Relaxed structures from a DFT study of an O vacancy holding one H in amorphous In-Ga-Zn oxide (In:Ga:Zn = 1:1:4)

They can include metastable forms and reference structures, such as a clean host or a free molecule. Learned potentials proposed many of the starting structures, and made any amorphous part.

A periodic cell (Ga12HIn12O83Zn48, charge +1), relaxed in r2SCAN:
156
Lattice="12.4919 0 0 0 12.4919 0 0 0 12.4919" pbc="T T T"
Ga 2.491 2.089 0.089
Zn 0.606 7.046 0.095
O 1.94 0.334 0.236
O 2.868 4.648 0.16
Zn 5.41 10.824 0.232
O 9.622 5.996 0.338
O 5.65 0.27 0.409
In 7.418 6.329 0.432
Zn 3.823 6.398 0.391
O 5.377 7.482 0.394
O 6.439 4.527 0.453
O 11.302 0.824 0.764
O 8.541 2.162 0.797
O 9.64 9.092 0.964
O 8.428 11.798 1.079
Zn 2.766 11.354 1.34
Zn 11.61 9.706 1.375
Ga 7.371 3.346 1.545
Zn 0.422 0.267 1.579
O 3.259 2.427 1.774
O 0.867 10.83 1.816
Zn 4.925 1.202 1.942
In 9.668 0.787 2.006
Ga 3.035 4.239 1.95
O 0.262 6.707 2.001
Zn 10.192 5.298 2.074
Zn 5.541 8.338 2.131
O 5.667 10.271 2.099
O 7.331 7.399 2.195
O 3.786 5.935 2.361
Ga 8.91 8.328 2.489
O 6.078 2.574 2.625
O 8.37 4.495 2.6
Zn 7.438 11.096 2.551
O 3.595 12.432 2.757
O 0.729 1.465 3.148
O 9.806 6.898 3.132
O 10.738 11.849 3.11
In 1.923 6.651 3.204
O 1.736 4.408 3.255
O 11.619 9.187 3.28
O 2.181 8.725 3.451
Ga 0.83 9.932 3.458
Zn 0.151 3.271 3.55
O 11.041 4.292 3.582
Zn 11.611 7.248 3.571
O 8.413 9.728 3.585
Zn 4.915 11.328 3.627
Zn 2.646 1.424 3.7
Zn 7.731 5.969 3.719
O 9.041 1.689 3.798
O 6.623 12.296 3.855
Zn 12.097 0.204 4.14
Zn 9.251 3.539 4.122
Zn 4.786 6.31 4.148
O 5.087 8.233 4.054
Zn 10.2 10.36 4.159
Ga 5.761 3.264 4.318
O 6.098 5.035 4.461
O 3.969 2.857 4.685
Zn 6.835 8.936 4.714
Ga 7.721 0.876 4.836
O 0.675 11.096 4.832
Zn 3.456 8.905 4.92
O 2.974 6.259 4.992
O 7.733 7.336 5.029
Zn 2.473 4.21 5.146
O 3.946 10.814 5.261
O 6.895 2.404 5.52
O 11.759 6.917 5.503
O 0.458 3.633 5.632
O 2.274 1.073 5.717
O 9.108 4.773 5.717
O 11.716 0.694 5.933
In 11.225 4.865 5.864
Zn 2.236 11.631 5.871
O 10.426 9.938 6.081
O 8.757 0.057 6.158
O 6.804 10.158 6.153
Zn 3.951 1.785 6.358
Zn 0.658 1.901 6.501
Ga 10.982 8.201 6.614
O 2.552 8.434 6.558
Ga 5.268 10.98 6.576
Zn 11.889 11.201 6.62
In 7.955 6.4 6.746
Zn 8.553 10.705 6.774
O 5.194 0.307 6.887
Ga 10.173 0.964 6.949
Zn 8.068 3.319 6.903
Ga 2.834 6.616 6.866
O 2.798 4.657 7.026
O 10.058 2.769 7.173
O 1.184 11.192 7.514
O 9.631 7.406 7.551
O 6.901 4.795 7.663
O 4.416 6.569 7.848
Zn 4.882 4.583 7.876
O 4.56 2.601 8.113
Zn 1.234 4.457 8.102
O 11.854 4.999 8.064
O 12.062 8.59 8.103
O 4.532 10.153 8.069
Ga 5.978 1.331 8.242
H 0.664 1.84 8.198
In 1.601 9.212 8.195
O 10.908 12.274 8.207
O 7.659 1.935 8.311
O 7.084 7.547 8.444
Zn 5.249 8.321 8.366
O 1.717 6.885 8.643
Zn 0.599 0.137 8.748
O 8.349 10.411 8.691
Zn 10.602 3.689 8.787
Zn 3.885 11.704 8.917
In 12.113 6.794 9.262
In 8.883 8.458 9.312
O 2.605 0.446 9.513
Zn 3.105 2.448 9.533
O 5.605 0.008 9.567
In 7.122 5.68 9.615
Zn 9.837 11.593 9.611
O 2.281 4.248 9.721
O 8.896 4.483 9.909
In 3.377 6.26 9.89
Zn 7.127 11.33 9.932
O 5.159 5.057 10.091
In 8.468 2.293 10.227
O 4.405 8.166 10.164
O 1.552 9.875 10.188
O 10.57 2.475 10.267
O 10.291 7.205 10.255
O 0.009 12.095 10.578
O 8.508 0.141 10.698
O 10.085 10.009 10.755
Zn 12.107 10.099 10.841
O 7.572 7.213 11.035
O 6.635 2.337 11.138
Zn 10.208 5.319 11.107
Zn 2.016 11.749 11.064
Zn 5.194 0.98 11.177
O 12.276 5.721 11.167
Zn 5.985 8.41 11.252
Zn 2.952 8.976 11.285
In 11.854 1.414 11.416
O 3.862 2.349 11.363
Zn 1.28 4.511 11.413
Zn 5.315 3.76 11.54
O 6.848 10.157 11.507
O 2.394 7.16 11.736
O 0.886 2.714 11.939
Zn 10.337 7.854 12.099
Zn 8.791 10.448 12.22
O 3.514 10.581 12.2
O 12.142 8.736 12.274
Zn 7.544 0.698 12.434

A periodic cell (Ga12HIn12O83Zn48, charge +1), relaxed in HSE06:
156
Lattice="12.4919 0 0 0 12.4919 0 0 0 12.4919" pbc="T T T"
Ga 2.489 2.105 0.081
Zn 0.614 7.05 0.088
O 1.943 0.352 0.245
O 2.826 4.662 0.172
Zn 5.407 10.834 0.232
O 9.603 5.996 0.333
O 5.659 0.276 0.403
In 7.406 6.32 0.428
Zn 3.807 6.406 0.396
O 5.374 7.477 0.401
O 6.449 4.521 0.464
O 11.303 0.868 0.774
O 8.538 2.156 0.824
O 9.633 9.082 0.96
O 8.439 11.799 1.088
Zn 2.758 11.364 1.338
Zn 11.611 9.689 1.372
Zn 0.418 0.282 1.577
Ga 7.371 3.34 1.559
O 3.252 2.445 1.762
O 0.864 10.838 1.819
Zn 4.912 1.217 1.921
Ga 3.011 4.249 1.949
In 9.672 0.786 2.009
O 0.295 6.725 2.008
Zn 10.165 5.292 2.074
Zn 5.55 8.344 2.132
O 5.668 10.276 2.097
O 7.333 7.383 2.185
O 3.771 5.938 2.359
Ga 8.905 8.314 2.477
O 6.076 2.567 2.628
O 8.368 4.481 2.617
Zn 7.441 11.091 2.555
O 3.601 12.443 2.754
O 9.81 6.9 3.122
O 10.738 11.859 3.114
O 0.723 1.469 3.157
In 1.938 6.664 3.209
O 1.736 4.42 3.266
O 11.624 9.19 3.272
O 2.17 8.73 3.467
Ga 0.827 9.939 3.453
Zn 0.155 3.283 3.553
O 11.044 4.299 3.582
Zn 11.61 7.252 3.552
O 8.417 9.709 3.574
Zn 4.921 11.346 3.626
Zn 2.64 1.421 3.701
Zn 7.705 5.959 3.71
O 9.051 1.682 3.799
O 6.64 12.284 3.871
Zn 12.098 0.204 4.149
Zn 9.269 3.534 4.13
Zn 4.779 6.31 4.148
O 5.091 8.229 4.055
Zn 10.201 10.355 4.144
Ga 5.757 3.253 4.316
O 6.079 5.021 4.444
O 3.968 2.855 4.692
Zn 6.848 8.917 4.722
Ga 7.734 0.876 4.834
O 0.676 11.094 4.828
Zn 3.456 8.905 4.924
O 2.97 6.274 4.995
O 7.717 7.305 5.037
Zn 2.473 4.22 5.148
O 3.953 10.813 5.259
O 6.897 2.398 5.512
O 11.76 6.925 5.492
O 0.445 3.643 5.636
O 2.273 1.068 5.719
O 9.14 4.765 5.741
O 11.714 0.688 5.943
In 11.241 4.889 5.85
Zn 2.233 11.628 5.869
O 10.434 9.934 6.071
O 6.807 10.158 6.145
O 8.756 0.059 6.165
Zn 3.948 1.78 6.359
Zn 0.653 1.902 6.487
Ga 10.987 8.203 6.603
O 2.571 8.434 6.583
Ga 5.274 10.972 6.57
Zn 11.888 11.202 6.623
In 7.979 6.384 6.746
Zn 8.551 10.707 6.777
O 5.171 0.293 6.912
Zn 8.062 3.307 6.909
Ga 2.84 6.617 6.872
Ga 10.175 0.948 6.958
O 2.79 4.671 7.021
O 10.034 2.738 7.196
O 9.628 7.422 7.53
O 1.184 11.176 7.514
O 6.91 4.804 7.66
Zn 4.891 4.583 7.888
O 4.413 6.563 7.859
O 4.555 2.601 8.115
Zn 1.238 4.487 8.112
O 11.847 5.002 8.064
O 12.064 8.565 8.095
O 4.563 10.153 8.069
Ga 5.964 1.328 8.247
H 0.676 1.85 8.205
In 1.582 9.201 8.19
O 10.906 12.258 8.21
O 7.634 1.937 8.321
O 7.101 7.534 8.445
Zn 5.256 8.312 8.368
O 1.71 6.875 8.645
O 8.35 10.398 8.696
Zn 0.615 0.119 8.758
Zn 10.602 3.676 8.777
Zn 3.91 11.712 8.905
In 12.105 6.785 9.258
In 8.887 8.453 9.284
O 2.613 0.435 9.519
Zn 3.103 2.451 9.539
O 5.612 0.017 9.578
In 7.128 5.68 9.607
Zn 9.83 11.585 9.616
O 2.292 4.264 9.721
O 8.887 4.479 9.903
In 3.379 6.266 9.883
Zn 7.128 11.326 9.942
O 5.17 5.069 10.091
In 8.467 2.289 10.21
O 10.281 7.211 10.234
O 4.411 8.159 10.163
O 1.546 9.872 10.17
O 10.559 2.473 10.277
O 0.01 12.108 10.594
O 8.505 0.145 10.693
O 10.09 10.01 10.762
Zn 12.111 10.102 10.844
O 7.562 7.185 11.039
O 6.658 2.342 11.145
Zn 10.186 5.329 11.104
Zn 2.018 11.763 11.073
Zn 5.207 1 11.181
O 12.266 5.732 11.156
Zn 5.99 8.393 11.258
Zn 2.955 8.984 11.262
In 11.843 1.421 11.42
O 3.867 2.361 11.365
Zn 1.266 4.51 11.398
Zn 5.343 3.764 11.528
O 6.841 10.151 11.51
O 2.403 7.163 11.722
O 0.889 2.703 11.902
Zn 10.328 7.861 12.079
Zn 8.782 10.441 12.226
O 3.507 10.588 12.198
O 12.137 8.73 12.271
Zn 7.56 0.701 12.439

A periodic cell (Ga12HIn12O83Zn48, charge -1), relaxed in r2SCAN:
156
Lattice="12.4919 0 0 0 12.4919 0 0 0 12.4919" pbc="T T T"
Zn 0.593 7.09 0.104
O 2.013 0.323 0.217
Ga 2.481 2.121 0.15
O 3.557 4.514 0.22
O 9.634 6.141 0.339
Zn 5.418 10.791 0.282
O 6.622 4.58 0.351
In 7.463 6.432 0.43
O 5.444 7.539 0.426
O 5.629 0.245 0.49
Zn 3.938 6.4 0.466
O 11.219 0.727 0.559
O 8.522 2.183 0.882
O 9.616 9.207 0.945
O 8.379 11.848 1.111
Zn 2.79 11.344 1.324
Zn 0.388 0.326 1.355
Zn 11.541 9.918 1.397
Ga 7.382 3.425 1.563
O 0.894 10.876 1.818
O 3.276 2.343 1.864
In 9.707 0.789 1.96
Ga 3.312 4.19 2.018
Zn 10.197 5.355 2.016
O 0.333 6.695 2.01
Zn 5.015 1.166 2.08
O 7.356 7.437 2.238
Zn 5.543 8.307 2.214
O 5.675 10.238 2.162
O 3.905 5.963 2.471
Ga 8.936 8.393 2.457
O 6 2.76 2.637
O 8.389 4.537 2.636
Zn 7.418 11.116 2.57
O 3.614 12.361 2.783
O 0.644 1.429 3.009
O 10.769 11.759 2.965
O 9.824 6.957 3.103
O 1.847 4.371 3.175
In 1.986 6.589 3.221
O 11.644 9.195 3.255
Zn 0.179 3.297 3.35
O 11.066 4.32 3.423
Ga 0.871 9.902 3.41
Zn 11.652 7.259 3.497
O 2.208 8.68 3.495
Zn 2.55 1.342 3.566
O 8.418 9.766 3.591
Zn 7.82 6.036 3.74
Zn 4.905 11.258 3.68
O 9.106 1.661 3.793
O 6.553 12.425 3.766
Zn 12.112 0.132 4.036
Zn 9.332 3.53 4.077
O 5.112 8.211 4.149
Zn 10.226 10.351 4.141
Zn 4.795 6.287 4.322
Ga 5.816 3.359 4.402
O 6.218 5.118 4.612
Zn 6.874 8.916 4.744
Ga 7.737 0.88 4.796
O 4.036 3.021 4.817
O 0.691 11.059 4.8
Zn 3.441 8.822 5.01
O 2.963 6.199 5.072
O 7.867 7.383 5.082
Zn 2.379 4.175 5.186
O 3.946 10.752 5.311
O 0.344 3.51 5.396
O 11.77 6.949 5.433
O 2.313 1.051 5.546
O 6.943 2.397 5.526
O 9.181 4.717 5.695
O 11.687 0.605 5.841
In 11.291 4.899 5.813
Zn 2.242 11.618 5.837
O 10.411 9.932 6.05
O 8.744 0.036 6.12
O 6.819 10.254 6.073
Zn 0.645 1.846 6.316
Zn 3.963 1.767 6.307
Ga 10.958 8.184 6.567
Ga 5.265 10.945 6.625
Zn 11.918 11.149 6.6
In 7.971 6.298 6.73
O 2.599 8.338 6.663
Zn 8.573 10.684 6.761
O 5.14 0.28 6.938
Ga 10.186 0.905 6.909
Zn 8.118 3.209 6.958
Ga 2.654 6.481 6.989
O 2.24 4.647 7.071
O 10.039 2.678 7.251
O 9.604 7.408 7.519
O 1.217 11.163 7.488
O 7.013 4.701 7.729
H 0.84 1.727 7.946
O 11.737 5.122 7.93
O 4.306 6.345 7.874
Zn 5.019 4.523 8.046
O 12.062 8.606 8.02
O 4.542 2.605 8.106
O 4.604 10.081 8.124
In 1.6 9.192 8.244
O 10.894 12.206 8.163
Ga 5.941 1.303 8.301
Zn 0.944 4.048 8.343
O 7.631 1.863 8.399
O 7.017 7.434 8.399
Zn 5.148 8.134 8.362
Zn 0.63 0.144 8.711
O 8.32 10.361 8.675
Zn 10.585 3.706 8.805
O 1.705 6.989 8.811
Zn 3.871 11.634 8.933
In 12.084 6.806 9.187
In 8.794 8.397 9.262
O 2.607 0.427 9.452
Zn 3.116 2.424 9.548
Zn 9.819 11.559 9.588
O 5.554 12.465 9.608
O 12.182 3.117 9.745
In 7.201 5.581 9.691
O 2.309 4.224 9.841
Zn 7.053 11.251 9.918
O 9.044 4.449 9.969
In 3.312 6.133 10.015
O 5.221 4.991 10.112
O 10.287 7.282 10.221
O 4.35 8.06 10.172
O 1.576 9.936 10.221
In 8.586 2.159 10.314
O 12.484 12.222 10.539
O 10.13 10.031 10.779
O 8.44 12.417 10.779
Zn 12.134 10.236 10.901
O 7.573 7.241 10.981
Zn 1.984 11.823 11.039
Zn 0.792 4.209 11.121
Zn 10.241 5.452 11.137
Zn 5.202 0.95 11.241
In 11.587 1.62 11.21
O 6.656 2.295 11.185
O 12.257 5.837 11.181
Zn 5.939 8.399 11.215
Zn 2.92 8.932 11.32
O 3.811 2.237 11.363
O 6.8 10.117 11.516
Zn 5.219 3.763 11.682
O 2.439 7.111 11.882
Zn 10.367 8.086 12.002
O 3.549 10.514 12.229
Zn 8.77 10.603 12.159
O 0.794 2.746 12.322
O 12.181 8.853 12.337
Zn 7.494 0.762 12.482

A periodic cell (Ga12HIn12O83Zn48, charge -1), relaxed in HSE06:
156
Lattice="12.4919 0 0 0 12.4919 0 0 0 12.4919" pbc="T T T"
Zn 7.499 0.78 0.006
Ga 2.479 2.189 0.141
Zn 0.594 7.139 0.106
O 2.033 0.382 0.234
O 3.483 4.516 0.226
Zn 5.413 10.808 0.272
O 6.533 4.562 0.444
O 9.519 5.977 0.355
In 7.429 6.385 0.394
O 5.431 7.518 0.417
O 5.628 0.26 0.466
Zn 3.905 6.403 0.463
O 11.228 0.786 0.573
O 8.517 2.182 0.919
O 9.613 9.198 0.92
O 8.372 11.866 1.144
Zn 2.775 11.37 1.321
Zn 0.403 0.382 1.351
Zn 11.514 9.984 1.429
Ga 7.359 3.399 1.597
O 0.905 10.919 1.85
O 3.257 2.376 1.87
In 9.715 0.786 1.964
Zn 4.959 1.192 2.021
Ga 3.267 4.216 2.024
Zn 10.128 5.275 2.026
O 0.376 6.697 2.008
O 5.669 10.238 2.145
O 7.35 7.4 2.196
Zn 5.558 8.309 2.2
Ga 8.934 8.342 2.397
O 3.881 5.971 2.468
Zn 7.425 11.086 2.584
O 6.009 2.691 2.673
O 8.354 4.47 2.707
O 3.623 12.382 2.779
O 10.774 11.716 2.929
O 0.63 1.428 3.041
O 9.822 6.925 3.059
O 1.836 4.388 3.206
In 1.992 6.608 3.237
O 11.66 9.177 3.249
Zn 0.176 3.302 3.375
O 11.049 4.295 3.443
Zn 11.638 7.237 3.449
Ga 0.873 9.898 3.406
O 2.214 8.688 3.503
Zn 2.54 1.339 3.573
O 8.429 9.703 3.555
Zn 7.769 6.019 3.7
Zn 4.912 11.278 3.665
O 9.14 1.603 3.818
O 6.598 12.335 3.847
Zn 12.1 0.095 4.033
Zn 9.334 3.481 4.113
O 5.13 8.205 4.144
Zn 10.222 10.301 4.121
Zn 4.789 6.286 4.314
Ga 5.814 3.328 4.415
O 6.188 5.09 4.608
Zn 6.907 8.889 4.748
Ga 7.76 0.849 4.819
O 4.037 3.011 4.846
O 0.684 11.037 4.807
Zn 3.455 8.821 5.009
O 2.96 6.219 5.077
O 7.86 7.328 5.065
Zn 2.385 4.183 5.197
O 3.965 10.75 5.305
O 0.337 3.516 5.42
O 11.754 6.936 5.402
O 6.963 2.375 5.522
O 2.313 1.033 5.554
O 9.204 4.671 5.732
O 11.677 0.582 5.843
In 11.296 4.905 5.805
Zn 2.24 11.599 5.83
O 10.408 9.909 6.04
O 6.846 10.194 6.114
O 8.743 0.024 6.17
Zn 3.961 1.742 6.317
Zn 0.633 1.826 6.295
Ga 10.947 8.16 6.541
Ga 5.295 10.931 6.602
Zn 11.912 11.136 6.612
In 7.971 6.229 6.689
O 2.615 8.349 6.679
Zn 8.591 10.669 6.795
O 5.149 0.259 6.95
Ga 10.198 0.883 6.936
Zn 8.123 3.169 6.978
Ga 2.646 6.492 6.992
O 2.231 4.668 7.071
O 10.04 2.643 7.288
O 9.589 7.365 7.474
O 1.219 11.156 7.489
O 6.991 4.672 7.705
H 0.845 1.75 7.949
O 11.731 5.146 7.921
O 4.284 6.337 7.885
Zn 5 4.516 8.035
O 12.059 8.577 7.983
O 4.549 2.591 8.106
O 4.639 10.079 8.105
In 1.577 9.189 8.233
O 10.894 12.171 8.17
Ga 5.948 1.294 8.3
Zn 0.934 4.075 8.344
O 6.989 7.373 8.344
Zn 5.128 8.129 8.343
O 7.629 1.853 8.425
Zn 0.69 0.153 8.715
O 8.359 10.297 8.724
Zn 10.582 3.726 8.803
O 1.691 7.004 8.806
Zn 3.915 11.639 8.904
In 12.072 6.814 9.173
In 8.714 8.301 9.173
O 2.66 0.438 9.438
Zn 3.128 2.45 9.55
Zn 9.826 11.556 9.61
O 5.58 12.464 9.611
In 7.18 5.535 9.655
O 12.179 3.15 9.751
O 2.304 4.25 9.84
O 9.046 4.506 9.923
Zn 7.059 11.227 9.934
In 3.301 6.152 9.999
O 5.209 4.99 10.112
O 10.27 7.376 10.2
O 4.353 8.061 10.159
O 1.608 9.971 10.185
In 8.614 2.145 10.321
O 0.07 12.317 10.554
O 8.419 12.4 10.794
O 7.54 7.185 10.941
O 10.259 10.192 10.905
Zn 12.242 10.358 10.959
Zn 2.067 11.888 11.049
Zn 0.767 4.255 11.113
Zn 10.197 5.54 11.14
Zn 5.233 0.99 11.219
In 11.58 1.658 11.209
O 6.693 2.32 11.191
O 12.231 5.899 11.156
Zn 5.939 8.375 11.219
Zn 2.926 8.956 11.293
O 3.822 2.259 11.364
O 6.794 10.097 11.525
Zn 5.203 3.783 11.694
O 2.438 7.133 11.859
Zn 10.431 8.34 11.855
O 3.534 10.554 12.211
Zn 8.763 10.657 12.175
O 0.788 2.793 12.319
O 12.246 8.935 12.377

A periodic cell (Ga12HIn12O83Zn48, charge +1), relaxed in r2SCAN:
156
Lattice="12.4919 0 0 0 12.4919 0 0 0 12.4919" pbc="T T T"
Ga 2.47 2.085 0.139
Zn 0.62 7.049 0.099
O 1.883 0.33 0.168
O 2.911 4.653 0.184
Zn 5.403 10.814 0.224
O 6.527 4.422 0.281
O 9.647 5.959 0.322
In 7.441 6.27 0.443
Zn 3.823 6.405 0.407
O 5.408 7.433 0.409
O 5.723 0.285 0.453
O 8.45 2.095 0.646
O 11.295 0.821 0.73
O 9.678 9.008 0.971
O 8.511 11.692 1.138
Zn 2.741 11.374 1.297
Zn 11.658 9.616 1.368
Ga 7.375 3.304 1.51
Zn 0.384 0.238 1.594
O 3.274 2.413 1.797
O 0.864 10.816 1.804
In 9.684 0.784 1.973
Zn 4.982 1.16 2.045
Ga 3.066 4.232 1.979
O 0.275 6.746 2.013
Zn 10.228 5.287 2.056
Zn 5.556 8.3 2.146
O 5.661 10.241 2.084
O 7.346 7.369 2.195
O 3.813 5.937 2.389
O 8.354 4.507 2.515
Ga 8.921 8.298 2.506
O 6.039 2.654 2.604
Zn 7.411 11.068 2.58
O 3.576 12.416 2.735
O 0.762 1.461 3.12
O 9.819 6.867 3.144
In 1.941 6.66 3.216
O 10.778 11.936 3.164
O 1.751 4.418 3.267
O 11.63 9.2 3.289
O 11.041 4.256 3.546
O 2.203 8.744 3.453
Ga 0.847 9.944 3.463
Zn 0.175 3.263 3.559
Zn 11.618 7.251 3.597
O 8.434 9.721 3.573
Zn 4.859 11.255 3.599
Zn 2.661 1.42 3.737
O 8.925 1.744 3.652
Zn 7.756 5.957 3.728
O 6.524 12.38 3.733
Zn 9.239 3.561 4.074
O 5.088 8.259 4.077
Zn 10.204 10.405 4.125
Zn 12.15 0.277 4.194
Zn 4.779 6.333 4.206
Ga 5.749 3.303 4.322
O 6.112 5.066 4.488
Ga 7.675 0.889 4.747
O 3.976 2.872 4.726
Zn 6.842 8.941 4.739
O 0.707 11.112 4.838
O 2.963 6.279 5.016
O 7.738 7.347 5.032
Zn 3.452 8.928 4.956
Zn 2.449 4.212 5.186
O 3.956 10.857 5.287
O 6.875 2.396 5.488
O 11.758 6.89 5.515
O 0.44 3.578 5.616
O 9.081 4.781 5.652
O 2.301 1.093 5.751
In 11.212 4.818 5.876
Zn 2.235 11.664 5.931
O 8.789 0.053 5.981
O 11.739 0.697 6
O 6.862 10.319 6.019
O 10.431 9.931 6.054
Zn 4.015 1.768 6.402
O 2.467 8.476 6.543
Zn 11.902 11.172 6.522
Ga 10.975 8.188 6.607
Ga 5.324 11.054 6.555
Zn 0.696 1.912 6.696
In 7.946 6.37 6.733
Zn 8.595 10.75 6.765
Ga 10.098 1.008 6.869
Zn 8.042 3.287 6.885
Ga 2.74 6.649 6.894
O 10.074 2.821 7.086
O 2.702 4.71 7.063
O 5.144 0.314 7.155
O 9.618 7.385 7.523
O 1.114 11.276 7.571
O 6.902 4.767 7.663
Zn 4.867 4.665 7.838
O 4.376 6.607 7.803
O 4.645 10.099 8.004
O 4.58 2.69 8.12
Zn 1.18 4.103 8.093
O 11.86 4.972 8.062
O 12.011 8.602 8.117
O 7.792 1.809 8.233
In 1.538 9.266 8.199
O 10.691 12.284 8.169
O 7.09 7.5 8.447
Zn 5.271 8.29 8.358
Zn 0.069 0.278 8.62
Ga 6.025 1.493 8.553
O 1.716 7.035 8.679
O 8.316 10.37 8.668
H 2.162 0.473 8.766
Zn 10.622 3.64 8.764
Zn 4.12 11.665 8.88
In 12.141 6.755 9.237
In 8.894 8.417 9.286
O 2.807 0.445 9.5
Zn 3.21 2.692 9.546
In 7.121 5.636 9.63
Zn 9.749 11.581 9.643
O 5.647 12.467 9.732
O 2.244 4.369 9.755
O 8.893 4.45 9.918
In 3.341 6.33 9.88
Zn 7.112 11.243 9.937
O 5.11 5.143 10.068
In 8.454 2.284 10.233
O 10.562 2.438 10.246
O 10.304 7.179 10.23
O 4.416 8.209 10.169
O 1.53 9.914 10.211
O 6.379 2.459 10.455
O 12.449 12.138 10.497
O 8.446 0.152 10.71
O 10.065 10.002 10.745
Zn 12.07 10.087 10.808
O 7.586 7.175 11.046
Zn 1.925 11.746 10.999
Zn 10.226 5.289 11.08
O 12.277 5.73 11.184
Zn 5.231 1.044 11.285
Zn 5.999 8.361 11.263
Zn 2.956 9.008 11.283
In 11.901 1.462 11.415
O 3.819 2.342 11.38
Zn 5.238 3.804 11.466
Zn 1.293 4.548 11.468
O 6.873 10.118 11.552
O 2.408 7.194 11.765
O 0.872 2.772 12.039
Zn 10.363 7.78 12.088
O 12.143 8.719 12.235
O 3.532 10.619 12.179
Zn 8.797 10.316 12.26
Zn 7.609 0.47 12.458

A periodic cell (Ga12HIn12O83Zn48, charge +1), relaxed in HSE06:
156
Lattice="12.4919 0 0 0 12.4919 0 0 0 12.4919" pbc="T T T"
Ga 2.462 2.106 0.115
Zn 0.631 7.061 0.1
O 1.891 0.347 0.173
O 2.851 4.671 0.196
Zn 5.405 10.83 0.23
O 6.526 4.42 0.311
O 9.623 5.958 0.32
O 5.724 0.3 0.428
In 7.423 6.266 0.432
Zn 3.805 6.411 0.412
O 5.4 7.43 0.414
O 8.455 2.092 0.691
O 11.297 0.875 0.755
O 9.664 9.004 0.968
O 8.513 11.702 1.136
Zn 2.733 11.382 1.294
Zn 11.644 9.621 1.371
Ga 7.375 3.299 1.531
Zn 0.391 0.263 1.589
O 3.258 2.435 1.773
O 0.86 10.832 1.809
In 9.684 0.779 1.984
Zn 4.941 1.196 1.983
Ga 3.03 4.245 1.975
O 0.308 6.754 2.023
Zn 10.196 5.278 2.06
Zn 5.562 8.312 2.144
O 5.668 10.251 2.085
O 7.343 7.35 2.183
O 3.792 5.939 2.386
O 8.355 4.485 2.546
Ga 8.913 8.28 2.493
O 6.043 2.627 2.609
Zn 7.424 11.062 2.583
O 3.585 12.434 2.725
O 0.753 1.463 3.137
O 9.821 6.867 3.135
In 1.954 6.674 3.225
O 10.771 11.924 3.157
O 1.75 4.427 3.284
O 11.636 9.198 3.282
O 2.196 8.749 3.462
Ga 0.844 9.948 3.455
Zn 0.178 3.274 3.571
O 11.046 4.266 3.554
Zn 11.616 7.251 3.578
O 8.436 9.696 3.565
Zn 4.876 11.296 3.596
Zn 2.653 1.412 3.741
O 8.961 1.727 3.678
Zn 7.721 5.944 3.717
O 6.566 12.345 3.775
Zn 9.261 3.552 4.091
O 5.09 8.255 4.074
Zn 10.204 10.386 4.118
Zn 12.142 0.26 4.191
Zn 4.772 6.334 4.201
Ga 5.744 3.282 4.316
O 6.084 5.045 4.46
O 3.975 2.862 4.731
Zn 6.852 8.922 4.743
Ga 7.696 0.888 4.758
O 0.707 11.103 4.835
O 2.96 6.293 5.02
O 7.71 7.308 5.038
Zn 3.452 8.932 4.956
Zn 2.456 4.222 5.19
O 3.966 10.858 5.279
O 6.889 2.397 5.476
O 11.758 6.898 5.505
O 0.435 3.594 5.632
O 2.306 1.078 5.749
O 9.117 4.774 5.684
In 11.231 4.845 5.866
Zn 2.232 11.651 5.931
O 8.788 0.048 6.004
O 11.74 0.684 5.997
O 6.862 10.286 6.038
O 10.443 9.925 6.05
Zn 4.011 1.759 6.403
Ga 5.33 11.043 6.546
Zn 11.909 11.171 6.522
Ga 10.984 8.189 6.601
O 2.48 8.479 6.561
Zn 0.7 1.902 6.674
In 7.975 6.362 6.735
Zn 8.592 10.742 6.771
Ga 10.112 0.987 6.873
Zn 8.042 3.285 6.887
Ga 2.749 6.656 6.9
O 5.144 0.302 7.147
O 10.059 2.787 7.103
O 2.709 4.723 7.061
O 9.616 7.407 7.507
O 1.117 11.256 7.576
O 6.909 4.782 7.655
Zn 4.878 4.667 7.842
O 4.376 6.606 7.814
O 4.66 10.095 7.995
O 4.58 2.683 8.124
Zn 1.183 4.137 8.091
O 11.855 4.983 8.064
O 12.017 8.578 8.114
O 7.766 1.814 8.229
In 1.525 9.254 8.201
O 10.703 12.273 8.176
O 7.109 7.495 8.448
Zn 5.282 8.286 8.358
Ga 6.013 1.478 8.538
Zn 0.075 0.261 8.641
Zn 10.655 3.608 8.746
O 1.712 7.034 8.684
O 8.324 10.362 8.68
H 2.187 0.471 8.773
Zn 4.136 11.656 8.872
In 12.139 6.752 9.243
In 8.901 8.418 9.266
O 2.814 0.415 9.511
Zn 3.206 2.713 9.545
In 7.124 5.645 9.617
Zn 9.749 11.578 9.648
O 5.656 12.468 9.718
O 2.253 4.397 9.751
O 8.871 4.449 9.913
In 3.346 6.341 9.874
Zn 7.122 11.248 9.952
O 5.121 5.154 10.068
In 8.451 2.287 10.193
O 10.295 7.189 10.215
O 4.421 8.207 10.166
O 1.522 9.915 10.203
O 10.547 2.451 10.264
O 6.396 2.448 10.47
O 12.437 12.147 10.526
O 8.449 0.167 10.705
O 10.067 10.006 10.754
Zn 12.069 10.084 10.819
O 7.572 7.155 11.048
Zn 1.915 11.754 11.004
Zn 10.193 5.301 11.075
O 12.262 5.747 11.177
Zn 5.215 1.046 11.261
Zn 6 8.351 11.271
Zn 2.959 9.018 11.267
In 11.873 1.466 11.424
O 3.822 2.363 11.374
Zn 5.283 3.803 11.448
Zn 1.271 4.55 11.447
O 6.865 10.117 11.554
O 2.415 7.203 11.753
O 0.868 2.76 11.987
Zn 10.354 7.783 12.08
O 12.133 8.718 12.246
O 3.53 10.622 12.183
Zn 8.788 10.316 12.264
Zn 7.62 0.493 12.461
